Relaxed point defects in ZrO2 (P21/c)

Each is one defect in a periodic cell, named by the atoms that it adds and removes. Nearby atoms may have rearranged, and its site needn't be the most stable one. Unless it was free, the lattice is the bulk crystal's, which may come from another functional.

Ag in place of one Zr atom (AgO48Zr23, charge -3), loosely relaxed in r2SCAN:
72
Lattice="6.0163 -5.2254 -5.2712 6.0163 5.2254 -5.2712 3.4307 0 10.5131" pbc="T T T"
O 8.479 0.808 -7.056
Zr 10.309 -0.206 -6.828
Zr 7.339 2.408 -6.38
Zr 7.375 -2.858 -6.339
O 9.108 -1.729 -6.142
O 10.948 1.229 -5.338
O 6.161 3.823 -5.331
O 6.271 -1.252 -5.163
O 11.437 -1.27 -5.143
O 8.09 -3.288 -4.469
O 8.079 1.778 -4.444
Zr 4.749 -2.46 -4.156
Zr 9.8 -2.389 -4.2
Zr 9.855 2.835 -4.167
Zr 6.918 0.22 -3.761
Zr 12.061 0.222 -3.739
O 8.696 -0.794 -3.476
O 5.339 1.282 -2.78
O 10.479 1.357 -2.733
O 5.143 -3.766 -2.606
O 5.894 -1.339 -2.543
O 10.974 -1.329 -2.515
O 5.692 3.737 -2.461
O 2.536 0.845 -1.825
O 12.796 0.849 -1.815
O 7.661 0.863 -1.811
Zr 4.268 -0.25 -1.56
Zr 14.578 -0.211 -1.557
O 7.697 -4.354 -1.548
Zr 9.399 -0.214 -1.534
Zr 6.481 -2.869 -1.116
Zr 6.462 2.38 -1.113
O 3.09 -1.777 -0.853
O 8.233 -1.737 -0.83
O 8.223 3.434 -0.843
O 4.906 1.25 -0.131
O 10.056 1.272 -0.121
O 5.413 -1.267 0.083
O 10.549 -1.255 0.11
O 7.226 1.75 0.833
O 12.371 1.768 0.821
O 7.194 -3.403 0.916
Zr 8.974 -2.402 1.091
Zr 8.97 2.835 1.072
Ag 0.895 0.138 1.47
Zr 6.044 0.207 1.529
Zr 11.217 0.225 1.524
O 12.937 -0.844 1.749
O 2.861 -0.891 1.845
O 7.825 -0.827 1.778
O 7.799 4.371 1.783
O 9.668 -3.911 2.448
O 4.493 1.357 2.506
O 9.618 1.361 2.497
O 10.106 -1.366 2.73
O 10.152 3.88 2.665
O 5.118 -1.355 2.752
O 6.823 0.89 3.438
Zr 3.343 -0.216 3.702
Zr 8.546 -0.233 3.724
Zr 5.619 2.398 4.144
Zr 5.644 -2.824 4.154
O 7.342 -1.705 4.437
O 7.279 3.533 4.423
O 9.059 -3.835 4.96
O 9.195 1.234 5.124
O 4.083 1.284 5.143
O 4.518 -1.257 5.341
O 6.408 1.739 6.062
Zr 8.132 2.861 6.332
Zr 5.223 0.209 6.753
O 6.961 -0.891 7.044

Ag in place of one Zr atom (AgO48Zr23, charge -1), loosely relaxed in r2SCAN:
72
Lattice="6.0163 -5.2254 -5.2712 6.0163 5.2254 -5.2712 3.4307 0 10.5131" pbc="T T T"
O 8.505 0.817 -7.077
Zr 10.35 -0.195 -6.865
Zr 7.4 -2.772 -6.4
Zr 7.363 2.348 -6.397
O 9.111 -1.725 -6.1
O 10.926 1.263 -5.349
O 6.26 -1.281 -5.174
O 11.453 -1.249 -5.155
O 6.224 3.848 -5.194
O 8.084 -3.298 -4.386
O 8.098 1.766 -4.446
Zr 9.891 -2.353 -4.175
Zr 9.859 2.815 -4.196
Zr 4.714 -2.434 -4.124
Zr 6.931 0.202 -3.761
Zr 12.076 0.242 -3.752
O 8.707 -0.82 -3.481
O 5.342 1.274 -2.775
O 5.175 -3.787 -2.65
O 10.508 1.354 -2.744
O 5.877 -1.332 -2.548
O 11.007 -1.333 -2.524
O 5.721 3.751 -2.482
O 2.531 0.867 -1.793
O 7.671 0.859 -1.83
O 12.834 0.859 -1.816
O 7.665 -4.363 -1.663
Zr 14.543 -0.253 -1.587
Zr 4.275 -0.237 -1.548
Zr 9.403 -0.221 -1.542
Zr 6.49 -2.874 -1.155
Zr 6.484 2.385 -1.133
O 8.247 3.435 -0.871
O 3.067 -1.758 -0.84
O 8.236 -1.74 -0.842
O 4.904 1.274 -0.128
O 10.063 1.267 -0.133
O 5.4 -1.259 0.083
O 10.56 -1.269 0.096
O 7.228 1.749 0.826
O 12.383 1.749 0.797
O 7.209 -3.429 0.862
Ag 1.2 0.169 0.877
Zr 8.963 -2.396 1.078
Zr 8.976 2.819 1.064
Zr 6.042 0.213 1.517
Zr 11.218 0.219 1.502
O 2.73 -0.773 1.717
O 7.792 -0.854 1.789
O 12.926 -0.878 1.762
O 7.808 4.369 1.771
O 9.652 -3.881 2.486
O 9.621 1.34 2.485
O 4.49 1.373 2.51
O 4.943 -1.344 2.714
O 10.113 -1.343 2.716
O 10.128 3.866 2.715
O 6.791 0.844 3.456
Zr 3.309 -0.173 3.712
Zr 8.531 -0.233 3.72
Zr 5.621 -2.816 4.148
Zr 5.624 2.384 4.158
O 7.379 -1.78 4.41
O 7.366 3.46 4.417
O 9.242 -3.99 5.096
O 9.211 1.242 5.12
O 4.056 1.268 5.144
O 4.539 -1.265 5.36
O 6.378 1.73 6.081
Zr 8.115 2.824 6.391
Zr 5.199 0.206 6.778
O 6.939 -0.897 7.061

Ag in place of one Zr atom (AgO96Zr47, charge +1), loosely relaxed in r2SCAN:
144
Lattice="-4.2926 10.4509 -5.2517 -4.2926 -10.4509 -5.2517 -6.8782 0 10.5326" pbc="T T T"
Ag -7.593 0.115 -8.734
O -9.206 1.289 -8.032
O -8.696 -1.333 -7.761
O -6.921 -4.332 -7.061
O -6.898 0.897 -7.028
Zr -10.377 -0.217 -6.754
Zr -8.081 -2.844 -6.305
Zr -8.145 2.455 -6.341
O -6.391 3.494 -6.061
O -6.369 -1.71 -6.05
O -4.683 -9.018 -5.529
O -4.539 -3.939 -5.364
O -9.695 1.29 -5.38
O -4.534 1.28 -5.352
O -4.529 6.54 -5.354
O -9.212 -1.26 -5.134
O -7.347 1.724 -4.468
O -7.348 -3.48 -4.414
O -7.356 6.981 -4.42
Zr -5.618 -7.631 -4.19
Zr -5.625 8.093 -4.152
Zr -10.788 -2.396 -4.129
Zr -5.616 -2.388 -4.126
Zr -5.632 2.853 -4.137
Zr -8.545 -5.015 -3.707
Zr -3.396 -5.003 -3.723
Zr -8.545 0.218 -3.719
Zr -3.387 0.239 -3.705
Zr -8.557 5.463 -3.703
Zr -3.398 5.466 -3.715
O -6.82 -6.095 -3.431
O -11.967 -0.873 -3.422
O -6.812 -0.867 -3.428
O -6.831 4.357 -3.427
O -10.125 -3.877 -2.716
O -4.961 -3.876 -2.723
O -10.121 1.344 -2.732
O -4.985 1.369 -2.731
O -4.972 6.621 -2.712
O -4.513 -6.579 -2.51
O -9.633 -1.339 -2.501
O -4.483 -1.334 -2.497
O -9.651 3.884 -2.48
O -4.497 3.915 -2.503
O -7.798 -4.345 -1.791
O -2.641 -4.348 -1.794
O -12.954 0.87 -1.792
O -7.794 0.884 -1.804
O -2.674 0.887 -1.806
O -7.8 6.11 -1.793
Zr -6.078 -5.433 -1.519
Zr -11.22 -0.21 -1.505
Zr -6.062 -0.208 -1.507
Zr -6.073 5.022 -1.503
Zr -8.972 -2.819 -1.086
Zr -3.814 -2.819 -1.082
Zr -8.984 2.395 -1.08
Zr -3.844 2.418 -1.088
Zr -8.997 7.616 -1.074
O -7.255 -6.947 -0.786
O -12.384 -1.751 -0.798
O -7.242 -1.735 -0.797
O -2.049 -1.732 -0.81
O -7.261 3.498 -0.796
O -2.143 3.547 -0.805
O -7.253 8.711 -0.798
O -10.559 -3.951 -0.089
O -5.393 -3.949 -0.096
O -10.563 1.269 -0.085
O -5.41 1.277 -0.098
O -10.562 6.48 -0.085
O -5.388 6.496 -0.088
O -10.071 -6.483 0.132
O -4.916 -6.487 0.13
O -10.062 -1.269 0.134
O -4.91 -1.261 0.135
O -4.936 3.962 0.132
O -10.1 3.94 0.16
O -8.221 -8.713 0.826
O -8.226 -3.49 0.843
O -8.227 1.739 0.836
O -3.079 1.746 0.823
O -8.23 6.965 0.841
O -13.391 -3.441 0.861
O -13.477 1.667 0.888
Zr -6.501 -7.618 1.124
Zr -11.624 -2.441 1.09
Zr -6.492 -2.394 1.125
Zr -6.5 2.837 1.122
Zr -11.668 2.807 1.163
Zr -9.405 0.221 1.539
Zr -4.256 0.228 1.536
Zr -9.422 5.447 1.549
Zr -9.401 -5.017 1.554
O -7.682 -0.873 1.832
O -2.516 -0.875 1.85
O -7.688 4.358 1.834
O -7.694 -6.125 1.867
O -12.724 -0.821 1.852
O -12.848 4.338 1.864
O -10.972 -3.887 2.535
O -5.848 -3.885 2.542
O -5.823 1.345 2.527
O -10.991 6.573 2.544
O -10.98 1.343 2.557
O -10.519 -6.583 2.764
O -10.521 -1.351 2.763
O -5.352 -1.342 2.765
O -10.515 3.881 2.773
O -5.354 3.887 2.757
O -10.512 9.115 2.792
O -8.667 -4.382 3.489
O -8.668 0.868 3.472
O -3.484 0.895 3.455
O -8.67 6.109 3.478
Zr -6.926 5.016 3.739
Zr -6.943 -5.476 3.782
Zr -12.075 -5.44 3.76
Zr -11.989 -0.23 3.815
Zr -6.928 -0.216 3.752
Zr -12.075 5.028 3.765
Zr -9.898 -8.094 4.172
Zr -9.825 -2.851 4.187
Zr -9.83 2.409 4.182
Zr -4.69 2.406 4.167
Zr -9.833 7.643 4.176
O -8.151 -7.005 4.533
O -8.109 -1.747 4.462
O -8.104 3.49 4.452
O -6.259 1.276 5.142
O -10.94 -6.461 5.394
O -10.906 -1.265 5.411
O -5.789 -1.272 5.397
O -10.946 3.983 5.401
O -10.932 9.336 5.452
O -9.086 -3.489 6.106
O -9.094 1.765 6.102
Zr -7.362 -2.381 6.399
Zr -7.355 2.843 6.373
Zr -5.112 0.22 6.79
O -8.539 -0.852 7.089
O -8.542 4.378 7.079
O -6.683 1.335 7.739
Zr -7.788 -0.147 9.018

Ag in place of one Zr atom (AgO96Zr47, charge -2, atomic moments summing to 1 μB), loosely relaxed in r2SCAN:
144
Lattice="-4.2926 10.4509 -5.2517 -4.2926 -10.4509 -5.2517 -6.8782 0 10.5326" pbc="T T T"
O -8.885 -1.466 -7.715
O -6.93 -4.373 -7.058
O -6.924 0.866 -6.87
Zr -10.287 -0.2 -6.808
Zr -8.122 -2.84 -6.363
Zr -8.116 2.35 -6.374
O -6.368 -1.789 -6.082
O -6.372 3.492 -6.07
O -4.598 -9.14 -5.433
O -4.528 -3.952 -5.368
O -4.517 1.276 -5.351
O -4.533 6.456 -5.369
O -9.692 1.254 -5.305
O -9.188 -1.27 -5.114
O -7.361 -3.488 -4.41
O -7.392 1.793 -4.361
O -7.369 6.965 -4.428
Zr -5.628 -2.393 -4.155
Zr -5.633 2.828 -4.151
Zr -5.577 -7.669 -4.113
Zr -10.769 -2.381 -4.149
Zr -5.628 8.063 -4.128
Zr -8.524 -5.019 -3.718
Zr -3.379 -5.001 -3.729
Zr -8.545 0.229 -3.714
Zr -3.397 0.22 -3.734
Zr -8.536 5.443 -3.727
Zr -3.387 5.435 -3.732
O -6.795 -6.114 -3.434
O -11.954 -0.865 -3.417
O -6.804 -0.858 -3.45
O -6.802 4.365 -3.438
O -4.969 6.51 -2.753
O -10.106 -3.883 -2.733
O -4.966 -3.877 -2.742
O -10.124 1.347 -2.7
O -4.972 1.337 -2.737
O -5.128 -9.012 -2.615
O -4.436 -6.541 -2.517
O -9.635 -1.346 -2.494
O -4.487 -1.345 -2.511
O -9.626 3.88 -2.501
O -4.479 3.861 -2.508
O -7.784 -4.368 -1.793
O -2.633 -4.341 -1.804
O -12.942 0.867 -1.76
O -7.8 0.853 -1.773
O -2.645 0.865 -1.814
O -7.789 6.092 -1.79
Zr -6.039 -5.462 -1.526
Zr -11.212 -0.224 -1.493
Zr -6.053 -0.217 -1.52
Zr -6.049 5.003 -1.523
Zr -8.967 -2.841 -1.096
Zr -3.828 -2.832 -1.098
Zr -8.974 2.391 -1.08
Zr -3.806 2.39 -1.091
Zr -8.947 7.636 -1.086
O -7.234 -6.975 -0.805
O -12.389 -1.757 -0.803
O -7.236 -1.753 -0.82
O -2.147 -1.715 -0.816
O -7.235 3.471 -0.814
O -2.087 3.481 -0.818
O -7.237 8.72 -0.795
O -10.532 -3.97 -0.103
O -5.406 -3.961 -0.111
O -10.551 1.268 -0.081
O -5.4 1.268 -0.109
O -10.538 6.508 -0.095
O -5.396 6.489 -0.109
O -10.058 -6.498 0.138
O -4.917 -6.488 0.121
O -10.051 -1.272 0.125
O -4.927 -1.265 0.122
O -10.037 3.975 0.127
O -4.911 3.956 0.119
O -13.376 -3.483 0.847
O -8.22 -3.479 0.833
O -8.226 1.745 0.843
O -3.079 1.754 0.834
O -8.214 6.972 0.842
O -8.22 -8.697 0.85
O -13.393 1.98 0.885
Zr -6.472 -7.622 1.117
Zr -11.625 -2.401 1.128
Zr -6.485 -2.393 1.112
Ag -14.354 0.147 1.125
Zr -6.484 2.828 1.11
Zr -11.63 2.854 1.129
Zr -9.395 -5.01 1.547
Zr -4.246 0.223 1.537
Zr -9.395 5.45 1.548
Zr -9.42 0.214 1.558
O -7.651 -6.079 1.812
O -12.682 -0.854 1.835
O -7.665 -0.863 1.814
O -2.545 -0.871 1.804
O -12.767 4.444 1.809
O -7.659 4.356 1.817
O -10.973 -3.889 2.536
O -5.813 -3.877 2.519
O -5.838 1.347 2.521
O -10.97 1.365 2.549
O -10.962 6.587 2.537
O -10.484 9.113 2.74
O -10.483 -6.568 2.769
O -10.443 -1.353 2.768
O -5.349 -1.348 2.751
O -10.479 3.894 2.775
O -5.336 3.872 2.755
O -8.639 -4.341 3.462
O -3.53 0.838 3.472
O -8.642 0.872 3.468
O -8.64 6.078 3.469
Zr -6.899 -5.427 3.739
Zr -12.138 -0.196 3.748
Zr -6.91 -0.216 3.742
Zr -6.908 4.999 3.743
Zr -12.075 -5.454 3.764
Zr -12.077 5.002 3.76
Zr -9.814 -8.037 4.197
Zr -9.839 -2.819 4.173
Zr -9.836 2.391 4.181
Zr -4.664 2.38 4.162
Zr -9.842 7.614 4.173
O -8.06 -6.951 4.417
O -8.09 -1.737 4.451
O -8.087 3.475 4.453
O -6.246 1.27 5.154
O -11.017 9.042 5.292
O -10.928 -6.472 5.387
O -10.936 -1.263 5.395
O -5.763 -1.259 5.38
O -10.91 3.943 5.4
O -9.083 -3.457 6.097
O -9.065 1.734 6.098
Zr -7.34 -2.387 6.369
Zr -7.336 2.827 6.382
Zr -5.104 0.221 6.8
O -8.532 -0.868 7.08
O -8.521 4.348 7.085
O -6.67 1.343 7.774
Zr -7.787 -0.232 9.001

Ag in place of one Zr atom (AgO96Zr47, atomic moments summing to 0.9 μB), relaxed in r2SCAN:
144
Lattice="-4.2926 10.4509 -5.2517 -4.2926 -10.4509 -5.2517 -6.8782 0 10.5326" pbc="T T T"
Ag -7.587 0.106 -8.747
O -9.213 1.276 -8.028
O -8.83 -1.435 -7.699
O -6.922 -4.347 -7.066
O -6.882 0.897 -7.025
Zr -10.362 -0.238 -6.762
Zr -8.134 2.424 -6.359
Zr -8.104 -2.86 -6.324
O -6.377 -1.727 -6.068
O -6.385 3.487 -6.074
O -4.656 -9.033 -5.527
O -4.535 -3.941 -5.373
O -9.689 1.277 -5.383
O -4.528 1.27 -5.363
O -4.528 6.521 -5.36
O -9.214 -1.269 -5.109
O -7.352 1.724 -4.463
O -7.351 -3.486 -4.411
O -7.356 6.97 -4.424
Zr -5.597 -7.652 -4.191
Zr -10.783 -2.4 -4.127
Zr -5.621 -2.395 -4.142
Zr -5.63 2.836 -4.15
Zr -5.619 8.08 -4.133
Zr -8.533 -5.023 -3.713
Zr -3.389 -5.004 -3.731
Zr -8.542 0.214 -3.723
Zr -3.381 0.227 -3.715
Zr -3.394 5.449 -3.726
Zr -8.546 5.453 -3.717
O -6.808 -6.107 -3.439
O -11.963 -0.879 -3.421
O -6.808 -0.872 -3.437
O -6.826 4.341 -3.436
O -10.117 -3.884 -2.72
O -4.959 -3.883 -2.736
O -10.117 1.34 -2.737
O -4.979 1.349 -2.742
O -4.973 6.545 -2.734
O -4.494 -6.592 -2.52
O -9.633 -1.346 -2.493
O -4.48 -1.345 -2.506
O -9.64 3.878 -2.497
O -4.489 3.882 -2.513
O -7.791 -4.359 -1.793
O -2.64 -4.354 -1.798
O -12.94 0.868 -1.799
O -7.791 0.874 -1.804
O -2.663 0.873 -1.81
O -7.795 6.098 -1.797
Zr -6.063 -5.445 -1.53
Zr -11.215 -0.218 -1.506
Zr -6.056 -0.216 -1.517
Zr -6.063 5.007 -1.517
Zr -8.968 -2.829 -1.089
Zr -3.807 -2.824 -1.088
Zr -8.979 2.392 -1.087
Zr -3.829 2.403 -1.095
Zr -8.985 7.613 -1.081
O -7.245 -6.959 -0.8
O -12.382 -1.756 -0.8
O -7.239 -1.743 -0.807
O -2.06 -1.735 -0.808
O -7.25 3.484 -0.805
O -2.129 3.531 -0.811
O -7.256 8.707 -0.791
O -10.554 -3.957 -0.093
O -5.391 -3.957 -0.107
O -10.549 1.265 -0.095
O -5.404 1.271 -0.108
O -10.557 6.488 -0.09
O -5.393 6.486 -0.096
O -10.066 -6.489 0.127
O -4.909 -6.496 0.116
O -10.058 -1.274 0.132
O -4.912 -1.267 0.125
O -10.072 3.95 0.142
O -4.926 3.955 0.123
O -8.215 -8.716 0.822
O -8.222 -3.49 0.836
O -8.221 1.736 0.832
O -3.071 1.742 0.818
O -13.416 1.782 0.842
O -8.226 6.959 0.839
O -13.385 -3.455 0.86
Zr -6.491 -7.622 1.112
Zr -11.624 -2.434 1.095
Zr -6.487 -2.397 1.116
Zr -11.665 2.818 1.137
Zr -6.495 2.833 1.115
Zr -9.398 -5.02 1.548
Zr -9.404 0.219 1.537
Zr -4.253 0.223 1.531
Zr -9.418 5.444 1.548
O -7.676 -6.113 1.839
O -7.675 -0.875 1.824
O -2.54 -0.884 1.833
O -12.721 -0.83 1.833
O -12.821 4.372 1.844
O -7.681 4.356 1.829
O -10.969 -3.889 2.531
O -5.833 -3.886 2.529
O -10.97 1.344 2.544
O -5.826 1.343 2.52
O -10.984 6.578 2.543
O -10.507 -6.579 2.759
O -10.5 -1.356 2.761
O -5.35 -1.347 2.76
O -10.503 3.884 2.771
O -5.349 3.881 2.751
O -10.501 9.115 2.785
O -3.487 0.886 3.444
O -8.652 -4.368 3.472
O -8.657 0.867 3.465
O -8.664 6.104 3.477
Zr -6.921 -0.22 3.745
Zr -6.925 5.01 3.737
Zr -6.922 -5.463 3.763
Zr -12.072 -5.446 3.753
Zr -12.003 -0.237 3.791
Zr -12.073 5.02 3.759
Zr -9.862 -8.088 4.178
Zr -9.823 -2.849 4.179
Zr -9.831 2.402 4.173
Zr -4.681 2.395 4.157
Zr -9.84 7.643 4.183
O -8.1 3.483 4.448
O -8.115 -6.972 4.483
O -8.104 -1.743 4.46
O -6.252 1.27 5.137
O -10.936 -6.457 5.386
O -10.912 -1.27 5.4
O -5.782 -1.274 5.393
O -10.939 3.966 5.394
O -10.941 9.28 5.445
O -9.084 -3.483 6.101
O -9.086 1.752 6.095
Zr -7.356 -2.382 6.394
Zr -7.346 2.834 6.372
Zr -5.107 0.217 6.787
O -8.533 -0.861 7.091
O -8.536 4.361 7.077
O -6.673 1.332 7.738
Zr -7.775 -0.166 9.03
